Relaxed surfaces of Sr8SiZn15P16 (P3m1)

Miller indices refer to the conventional cell with roughly a = 8.3 Å, c = 14.3 Å. A slab's termination, or an adsorbate's site, needn't be the most stable one. Unless it was free, the lattice is the bulk crystal's, which may come from another functional.

A (10-11) slab (32 P, 2 Si, 16 Sr and 30 Zn atoms), relaxed in r2SCAN with the first 38 atoms held:
80
Lattice="8.2056 0 0 4.1028 15.7578 0 0 0 26.812" pbc="T T F"
Zn 4.103 6.454 10.879
Zn 8.206 6.456 10.883
Zn 6.134 14.346 10.902
Zn 10.277 14.346 10.902
P 2.047 5.329 11.638
P 6.159 5.329 11.638
P 4.103 13.213 11.644
P 8.206 13.25 11.711
Sr 4.103 3.094 11.839
Sr 8.206 3.05 11.809
Sr 6.146 10.942 11.818
Sr 10.265 10.942 11.818
P 2.05 0.809 12.012
P 6.155 0.809 12.012
P 4.103 8.686 12.015
P 8.206 8.693 12.014
Zn 8.206 15.506 12.72
Zn 2.051 7.563 12.769
Zn 6.155 7.563 12.769
Zn 4.103 15.432 12.765
Zn 4.103 12.759 14.043
Zn 2.049 4.85 14.054
Zn 6.157 4.85 14.054
Si 8.206 12.734 14.056
P 4.103 3.723 14.816
P 8.206 3.723 14.81
P 6.192 11.677 14.824
P 10.219 11.677 14.824
Sr 2.057 1.443 14.989
Sr 6.148 1.443 14.989
Sr 8.206 9.334 15.001
Sr 4.103 9.362 15.006
P 8.206 14.797 15.098
P 2.055 7.086 15.18
P 6.151 7.086 15.18
P 4.103 14.965 15.181
Zn 4.103 5.961 15.942
Zn 8.206 5.954 15.938
Si 8.206 0.283 7.557
Zn 4.103 0.141 8.3
Zn 6.157 8.037 8.309
Zn 10.254 8.037 8.309
P 4.103 6.881 8.459
P 8.206 6.876 8.461
P 6.081 14.832 8.493
P 10.33 14.832 8.493
Sr 2.047 4.633 8.585
Sr 6.159 4.633 8.585
Sr 4.103 12.56 8.598
Sr 8.206 12.603 8.591
P 8.206 2.334 8.778
P 4.103 2.411 8.827
P 6.161 10.322 8.805
P 10.25 10.322 8.805
Zn 2.032 1.359 9.66
Zn 6.173 1.359 9.66
Zn 4.103 9.292 9.668
Zn 8.206 9.299 9.672
Zn 6.081 13.858 16.009
Zn 10.33 13.858 16.009
Zn 4.103 3.109 17.142
Zn 8.206 3.114 17.138
Zn 6.156 11.017 17.183
Zn 10.255 11.017 17.183
P 2.055 2.09 18.014
P 6.151 2.09 18.014
P 4.103 9.973 18.02
P 8.206 9.989 18.023
Sr 2.053 7.733 18.221
Sr 6.152 7.733 18.221
Sr 8.206 15.599 18.183
Sr 4.103 15.634 18.269
P 4.103 5.523 18.368
P 8.206 5.52 18.365
P 6.145 13.406 18.405
P 10.266 13.406 18.405
Zn 2.053 4.365 18.512
Zn 6.153 4.365 18.512
Zn 8.206 12.262 18.528
Zn 4.103 12.245 18.551

A (10-11) slab (32 P, 2 Si, 16 Sr and 30 Zn atoms), relaxed in r2SCAN with the first 36 atoms held:
80
Lattice="8.2056 0 0 4.1028 15.7578 0 0 0 26.8524" pbc="T T F"
P 4.103 3.723 11.637
P 8.206 3.723 11.631
P 6.192 11.677 11.644
P 10.219 11.677 11.644
Sr 2.057 1.443 11.81
Sr 6.148 1.443 11.81
Sr 8.206 9.334 11.822
Sr 4.103 9.362 11.826
P 8.206 14.797 11.918
P 2.055 7.086 12.001
P 6.151 7.086 12.001
P 4.103 14.965 12.002
Zn 4.103 5.961 12.763
Zn 8.206 5.954 12.758
Zn 6.091 13.854 12.81
Zn 10.32 13.854 12.81
Zn 8.206 3.25 14.043
Zn 4.103 3.251 14.046
Zn 6.174 11.141 14.065
Zn 10.237 11.141 14.065
P 2.056 2.124 14.801
P 6.15 2.124 14.801
P 8.206 10.009 14.807
P 4.103 10.045 14.874
Sr 2.044 7.737 14.981
Sr 6.162 7.737 14.981
Sr 4.103 15.647 15.002
Sr 8.206 15.603 14.972
P 4.103 5.489 15.177
P 8.206 5.481 15.178
P 6.155 13.362 15.175
P 10.256 13.362 15.175
Zn 2.052 4.359 15.933
Zn 6.153 4.359 15.933
Zn 8.206 12.227 15.928
Zn 4.103 12.301 15.883
Zn 4.103 6.436 8.306
Zn 8.206 6.443 8.295
Zn 6.134 14.304 8.349
Zn 10.277 14.304 8.349
P 2.05 5.29 8.45
P 6.155 5.29 8.45
P 4.103 13.14 8.44
Sr 4.103 3.087 8.585
Sr 8.206 3.079 8.596
Sr 6.129 10.919 8.585
Sr 10.282 10.919 8.585
P 8.206 13.146 8.604
P 2.044 0.835 8.766
P 6.162 0.835 8.766
P 4.103 8.709 8.811
P 8.206 8.719 8.793
Zn 8.206 15.645 9.621
Zn 2.048 7.687 9.673
Zn 6.158 7.687 9.673
Zn 4.103 15.588 9.669
Zn 2.053 4.838 10.876
Zn 6.153 4.838 10.876
Zn 4.103 12.75 10.862
Si 8.206 12.723 10.919
Zn 2.057 1.505 17.137
Zn 6.148 1.505 17.137
Zn 8.206 9.375 17.116
Si 4.103 9.441 17.238
P 4.103 0.485 18.008
P 8.206 0.49 18.022
P 6.147 8.433 17.993
P 10.264 8.433 17.993
Sr 4.103 6.142 18.192
Sr 8.206 6.139 18.183
Sr 6.138 13.994 18.189
Sr 10.273 13.994 18.189
P 4.103 11.58 18.257
P 2.052 3.929 18.359
P 6.153 3.929 18.359
P 8.206 11.852 18.389
Zn 4.103 2.767 18.504
Zn 8.206 2.773 18.51
Zn 6.262 10.669 18.579
Zn 10.15 10.669 18.579

A (10-12) slab (48 P, 3 Si, 24 Sr and 45 Zn atoms), relaxed in r2SCAN with the first 40 atoms held:
120
Lattice="8.2056 0 0 0 19.9951 0 0 0 29.1459" pbc="T T F"
P 4.103 15.029 12.699
P 0 5.167 12.836
P 4.103 5.16 12.834
P 0 15.162 12.831
Zn 2.051 3.856 13.194
Zn 6.155 3.856 13.194
Zn 1.988 13.851 13.245
Zn 6.218 13.851 13.245
Sr 2.059 7.362 13.364
Sr 6.146 7.362 13.364
Sr 2.057 17.343 13.358
Sr 6.148 17.343 13.358
Zn 2.049 0.875 13.552
Zn 6.157 0.875 13.552
Zn 2.071 10.881 13.575
Zn 6.134 10.881 13.575
P 4.103 9.571 13.919
P 0 19.562 13.912
P 4.103 19.56 13.917
P 0 9.584 13.994
P 2.055 2.639 15.329
P 6.151 2.639 15.329
P 2.052 12.635 15.332
P 6.153 12.635 15.332
Zn 0 1.325 15.689
Zn 4.103 1.33 15.695
Zn 4.103 11.32 15.686
Zn 0 11.404 15.667
Sr 0 4.827 15.873
Sr 4.103 4.852 15.885
Sr 4.103 14.825 15.85
Sr 0 14.857 15.892
Zn 4.103 8.38 16.05
Zn 0 18.348 16.049
Si 0 8.352 16.054
Zn 4.103 18.348 16.053
P 2.014 7.105 16.447
P 6.192 7.105 16.447
P 2.056 17.04 16.411
P 6.15 17.04 16.411
P 0 0.171 7.826
P 4.103 0.164 7.836
P 0 10.142 7.865
P 4.103 10.165 7.857
Sr 2.052 2.353 8.205
Sr 6.154 2.353 8.205
Sr 2.025 12.312 8.165
Sr 6.18 12.312 8.165
Zn 2.047 19.146 8.319
Zn 6.158 19.146 8.319
Zn 2.056 9.126 8.362
Zn 6.149 9.126 8.362
P 0 14.525 8.813
P 0 4.552 8.86
P 4.103 4.558 8.861
Zn 2.049 5.666 9.028
Zn 6.156 5.666 9.028
P 4.103 14.468 9.003
Zn 2.033 15.621 9.079
Zn 6.173 15.621 9.079
P 2.049 7.655 10.304
P 6.157 7.655 10.304
P 2.042 17.652 10.266
P 6.164 17.652 10.266
Zn 4.103 16.498 10.747
Zn 0 6.387 10.763
Zn 4.103 6.382 10.761
Zn 0 16.398 10.764
Sr 0 9.931 10.903
Sr 4.103 9.9 10.889
Sr 0 19.926 10.873
Sr 4.103 19.94 10.876
Zn 0 3.379 11.02
Zn 4.103 3.383 11.024
Zn 0 13.433 10.989
Si 4.103 13.4 11.063
P 2.05 2.116 11.4
P 6.156 2.116 11.4
P 2.107 12.203 11.402
P 6.099 12.203 11.402
P 0 0.118 17.839
P 4.103 0.11 17.833
P 0 9.901 17.765
P 4.103 10.056 17.869
Zn 2.052 18.841 18.213
Zn 6.154 18.841 18.213
Sr 2.07 2.328 18.338
Sr 6.136 2.328 18.338
Sr 2.041 12.233 18.348
Sr 6.165 12.233 18.348
Zn 2.134 8.738 18.362
Zn 6.072 8.738 18.362
Zn 2.054 15.806 18.491
Zn 6.151 15.806 18.491
Zn 2.126 5.855 18.591
Zn 6.079 5.855 18.591
P 4.103 4.453 18.783
P 0 4.608 18.903
P 0 14.577 18.995
P 4.103 14.579 18.995
Zn 0 16.621 20.206
Zn 4.103 16.625 20.213
Zn 0 6.523 20.31
P 2.047 17.749 20.406
P 6.158 17.749 20.406
P 2.122 7.497 20.481
P 6.084 7.497 20.481
Zn 0 3.282 20.883
Zn 4.103 6.092 20.887
Zn 0 12.995 20.885
Zn 4.103 12.997 20.879
Sr 4.103 0.008 20.969
Si 4.103 3.644 21.043
Sr 0 9.743 21.038
Sr 0 19.991 20.958
Sr 4.103 9.777 21.065
P 2.161 2.317 21.386
P 6.045 2.317 21.386
P 2.045 11.957 21.361
P 6.161 11.957 21.361
